Relaxed surfaces of CdMnGeO4 (Pnma)

Miller indices refer to the conventional cell with roughly a = 10.8 Å, b = 6.5 Å, c = 5.2 Å. A slab's termination, or an adsorbate's site, needn't be the most stable one. Unless it was free, the lattice is the bulk crystal's, which may come from another functional.

A (100) slab (4 Cd, 4 Ge, 4 Mn and 16 O atoms), relaxed in r2SCAN+rVV10+U:
28
Lattice="5.167 0 0 0 6.4196 0 0 0 24.4859" pbc="T T F"
Mn 2.886 4.815 7.577
O 3.614 0.169 7.707
O 3.614 3.041 7.707
Ge 2.885 1.605 8.407
O 1.163 1.605 8.497
O 1.518 4.815 9.077
Cd 0.01 0.045 9.556
Cd 0.01 3.165 9.556
O 3.607 1.605 10.061
O 3.995 4.815 10.63
Ge 2.256 4.815 10.727
O 1.455 3.427 11.456
O 1.455 6.202 11.456
Mn 2.53 1.605 11.891
Mn 5.115 4.815 12.595
O 4.039 0.217 13.03
O 4.039 2.993 13.03
Ge 4.839 1.605 13.758
O 1.411 1.605 13.856
O 1.024 4.815 14.425
Cd 2.593 3.255 14.929
Cd 2.593 6.375 14.929
O 4.102 1.605 15.409
O 3.747 4.815 15.988
Ge 0.302 4.815 16.079
O 1.032 3.38 16.779
O 1.032 6.25 16.779
Mn 0.306 1.605 16.908

A (301) slab (16 Cd, 16 Ge, 16 Mn and 64 O atoms), relaxed in r2SCAN+rVV10+U:
112
Lattice="6.4196 0 0 0 18.8806 0 0 0 25.9632" pbc="T T F"
O 4.815 14.659 7.268
O 4.815 17.747 7.279
O 0.114 11.494 7.936
O 3.096 11.494 7.936
O 3.444 8.426 8.034
O 6.185 8.426 8.034
Mn 4.815 10.348 8.116
Ge 4.815 16.243 8.078
O 1.605 5.756 8.236
Ge 4.815 7.444 8.207
O 1.605 2.642 8.277
Mn 4.815 0.542 8.361
Cd 3.261 13.695 8.522
Cd 6.369 13.695 8.522
Cd 0.114 4.311 8.625
Cd 3.096 4.311 8.625
O 4.815 5.805 8.682
Ge 1.605 11.225 8.826
Mn 1.605 7.662 8.856
O 4.815 2.638 8.969
O 0.256 0.127 9.229
O 2.953 0.127 9.229
O 3.381 15.97 9.168
O 6.248 15.97 9.168
Mn 1.605 17.125 9.215
Ge 1.605 1.276 9.318
O 1.605 12.793 9.78
O 1.605 9.804 9.861
O 4.815 10.435 10.208
O 4.815 13.405 10.178
Ge 4.815 3.008 10.731
O 0.178 7.158 10.823
O 3.032 7.158 10.823
O 3.448 4.108 10.932
O 6.182 4.108 10.932
Mn 4.815 15.416 11.007
O 1.605 1.648 11.075
Mn 4.815 5.951 11.115
Ge 4.815 11.963 11.145
O 1.605 17.324 11.328
Cd 0.012 9.441 11.449
Cd 3.198 9.441 11.449
Cd 0.027 0.066 11.587
Cd 3.182 0.066 11.587
O 4.815 1.603 11.762
Ge 1.605 6.928 11.846
Mn 1.605 12.866 11.926
O 4.815 17.319 11.931
Mn 1.605 3.552 11.963
O 0.217 14.796 12.073
O 2.993 14.796 12.073
O 3.412 11.717 12.191
O 6.217 11.717 12.191
Ge 1.605 15.867 12.278
O 1.605 8.466 12.773
O 1.605 5.525 12.887
O 4.815 9.113 13.077
O 4.815 6.173 13.191
Ge 4.815 17.652 13.685
O 0.203 2.921 13.773
O 3.007 2.921 13.773
O 3.426 18.723 13.89
O 6.203 18.723 13.89
Mn 4.815 1.772 14.036
Mn 4.815 11.086 14
O 1.605 16.2 14.032
Ge 4.815 7.71 14.117
O 1.605 13.035 14.201
Cd 3.237 14.572 14.376
Cd 6.392 14.572 14.376
Cd 3.222 5.198 14.515
Cd 6.408 5.198 14.515
O 4.815 16.194 14.635
Ge 1.605 2.675 14.818
Mn 1.605 8.687 14.849
O 4.815 12.99 14.887
O 0.238 10.53 15.032
O 2.972 10.53 15.032
Mn 1.605 18.103 14.956
O 3.388 7.481 15.142
O 6.242 7.481 15.142
Ge 1.605 11.63 15.232
O 1.605 1.233 15.785
O 1.605 4.203 15.755
O 4.815 4.835 16.103
O 4.815 1.846 16.183
Ge 4.815 13.362 16.645
O 3.466 14.512 16.734
O 6.163 14.512 16.734
Mn 4.815 16.393 16.748
O 0.171 17.548 16.795
O 3.039 17.548 16.795
O 1.605 12 16.995
Ge 4.815 3.414 17.136
Mn 4.815 6.978 17.109
O 1.605 8.834 17.283
Cd 3.324 10.327 17.339
Cd 6.305 10.327 17.339
Cd 0.051 0.944 17.441
Cd 3.159 0.944 17.441
Mn 1.605 14.096 17.603
O 4.815 8.883 17.731
O 4.815 11.996 17.686
Mn 1.605 4.291 17.847
Ge 1.605 7.194 17.757
O 0.234 6.212 17.929
O 2.975 6.212 17.929
Ge 1.605 17.275 17.885
O 3.323 3.144 18.027
O 6.306 3.144 18.027
O 1.605 15.772 18.684
O 1.605 18.86 18.695

A (121) slab (16 Cd, 16 Ge, 16 Mn and 64 O atoms), relaxed in r2SCAN+rVV10+U with the first 50 atoms held:
112
Lattice="11.9538 0 0 -4.4668 11.3159 0 0 0 24.8416" pbc="T T F"
O -3.394 9.367 10.451
Mn 0.525 9.426 10.491
O 6.043 7.183 10.63
Mn 6.452 9.511 10.55
O 4.252 9.651 10.647
Ge 3.992 4.015 10.662
O 5.778 4.089 10.713
O 8.276 1.277 10.989
Ge 9.692 4.49 10.989
Cd 0 1.821 11.099
Cd 5.977 1.821 11.099
Cd -2.233 7.479 11.099
Cd 3.744 7.479 11.099
O 3.678 2.365 11.209
Ge -2.205 10.468 11.21
O 1.709 10.869 11.485
Ge 3.496 10.943 11.536
O 3.235 5.307 11.552
Mn 1.035 5.447 11.648
O 1.444 7.775 11.568
Mn 6.962 5.532 11.707
O -1.072 5.591 11.747
O 1.513 0.447 12.101
O -1.191 9.342 12.118
O 8.678 4.043 12.365
O 1.042 3.436 12.477
O 8.208 7.032 12.74
O 6.445 9.453 12.724
Mn 2.759 1.947 13.135
O 10.793 1.888 13.094
Mn 8.686 2.032 13.194
O 6.486 2.172 13.29
Ge 1.758 7.852 13.305
O 3.809 11.02 13.274
O 3.545 7.926 13.356
O 6.043 5.114 13.633
Ge 7.459 8.327 13.632
Cd 0 0 13.742
Cd 5.977 0 13.742
Cd -2.233 5.658 13.742
Cd 3.744 5.658 13.742
Ge 0.028 2.989 13.853
O 1.444 6.202 13.852
O 3.942 3.39 14.129
O 3.678 0.296 14.211
Ge 5.729 3.464 14.18
O 1.001 9.144 14.195
Mn -1.199 9.284 14.291
O -3.306 9.428 14.391
Mn 4.728 9.369 14.35
O 1.244 6.86 7.337
O -3.402 10.893 7.433
O 10.883 1.752 7.552
O -1.36 5.534 7.774
O 7.987 0.265 7.963
O 6.598 5.904 7.951
Mn 8.601 5.237 8.113
O 8.036 3.334 8.227
Ge 0.071 0.668 8.333
Cd -0.23 3.659 8.291
Mn 2.584 5.716 8.285
Ge 6.335 0.151 8.377
Cd 5.991 3.775 8.393
Ge -0.091 6.592 8.403
O 6.1 8.819 8.434
Cd -2.314 9.433 8.401
Cd 3.981 9.416 8.355
O 5.296 1.479 8.693
O 1.542 9.828 8.68
O 3.995 7.115 8.793
Mn 9.176 1.817 8.893
O 3.667 3.996 8.91
Ge 5.811 7.147 8.864
O 1.19 1.942 9.055
Mn 3.161 1.593 9.234
O -0.864 7.994 9.205
O 0.807 5.429 9.507
O 11.108 0.168 9.778
O -1.13 10.94 9.885
O 10.418 3.196 10.101
O 8.645 5.651 10.165
O 1.076 1.828 14.676
O -0.698 4.283 14.74
O 6.383 7.855 14.956
O -1.388 7.311 15.064
O 8.913 2.049 15.335
Mn 6.56 5.885 15.608
O 6.118 10.8 15.636
O 8.531 5.536 15.787
O 6.053 3.483 15.931
Mn 0.544 5.662 15.948
Ge 3.909 0.332 15.978
O 5.725 0.363 16.049
O 4.425 6 16.149
O 3.712 8.967 16.162
Ge 9.812 0.887 16.439
Cd 3.73 3.704 16.449
Cd 7.569 9.362 16.441
O -0.847 9.976 16.407
Cd 9.951 3.82 16.55
Ge -2.304 6.811 16.509
Ge 3.385 7.328 16.465
Cd 1.272 9.378 16.486
Mn 7.137 1.762 16.557
O 1.685 4.145 16.613
Mn 1.119 2.241 16.728
O 3.123 1.575 16.891
O 1.734 7.214 16.878
O 11.081 1.945 17.067
O -1.162 5.727 17.289
O 8.657 7.902 17.408
O 8.478 0.619 17.505

A (201) slab (12 Cd, 12 Ge, 12 Mn and 48 O atoms, net moment 2 μB), relaxed in r2SCAN+rVV10+U with the first 36 atoms held:
84
Lattice="6.4196 0 0 0 14.9328 0 0 0 26.0713" pbc="T T F"
Mn 1.605 3.53 10.896
O 4.815 9.26 10.92
O 4.815 1.613 11.108
Cd 0 0 11.171
Cd 3.21 0 11.171
O 1.605 13.32 11.234
O 1.605 5.673 11.422
Mn 4.815 11.403 11.445
O 4.815 6.382 11.531
O 4.815 13.459 11.937
Ge 4.815 8.051 12.174
Ge 1.605 12.118 12.494
O 0.218 11.026 12.569
O 2.992 11.026 12.569
O 0.218 3.335 12.803
O 2.992 3.335 12.803
Mn 1.605 9.129 12.844
Cd 0 5.679 13.036
Cd 3.21 5.679 13.036
Mn 4.815 2.228 13.227
O 3.428 8.022 13.268
O 6.202 8.022 13.268
O 3.428 0.331 13.502
O 6.202 0.331 13.502
Ge 4.815 14.172 13.578
Ge 1.605 3.306 13.897
O 1.605 12.831 14.135
O 1.605 4.976 14.54
O 4.815 5.684 14.65
Mn 1.605 14.887 14.626
O 4.815 12.97 14.838
Cd 0 11.357 14.901
Cd 3.21 11.357 14.901
O 1.605 9.744 14.963
O 1.605 2.098 15.151
Mn 4.815 7.827 15.175
O 4.815 12.916 7.235
O 4.815 4.873 7.329
O 1.605 2.127 7.513
Cd 3.24 3.542 7.481
Cd 6.39 3.542 7.481
O 4.815 9.905 7.87
Mn 4.815 14.767 7.929
O 4.815 1.915 8.241
Ge 4.815 11.616 8.344
Ge 1.605 0.852 8.755
O 0.279 14.621 8.811
O 2.931 14.621 8.811
O 0.151 6.933 9.147
O 3.059 6.933 9.147
Mn 1.605 12.718 9.203
Cd 3.253 9.199 9.281
Cd 6.376 9.199 9.281
Mn 4.815 5.812 9.351
O 3.373 11.602 9.445
O 6.256 11.602 9.445
Ge 4.815 2.779 9.828
O 3.407 3.83 9.784
O 6.222 3.83 9.784
Ge 1.605 6.875 10.124
O 1.605 1.472 10.423
O 1.605 8.6 10.733
O 4.815 2.858 15.482
O 4.815 9.882 15.696
Ge 4.815 4.606 16.024
O 0.357 7.341 16.278
O 2.853 7.341 16.278
Ge 1.605 8.636 16.338
Mn 1.605 5.841 16.414
O 0.148 14.769 16.571
O 3.062 14.769 16.571
Cd 0.067 2.221 16.803
Cd 3.143 2.221 16.803
O 3.229 4.604 16.848
O 6.401 4.604 16.848
Mn 4.815 13.518 16.868
O 3.451 11.768 17.184
O 6.179 11.768 17.184
Ge 4.815 10.398 17.521
Ge 1.605 14.705 17.623
O 1.605 9.713 17.703
Mn 1.605 11.595 17.778
O 1.605 1.457 18.208
O 1.605 13.283 18.601
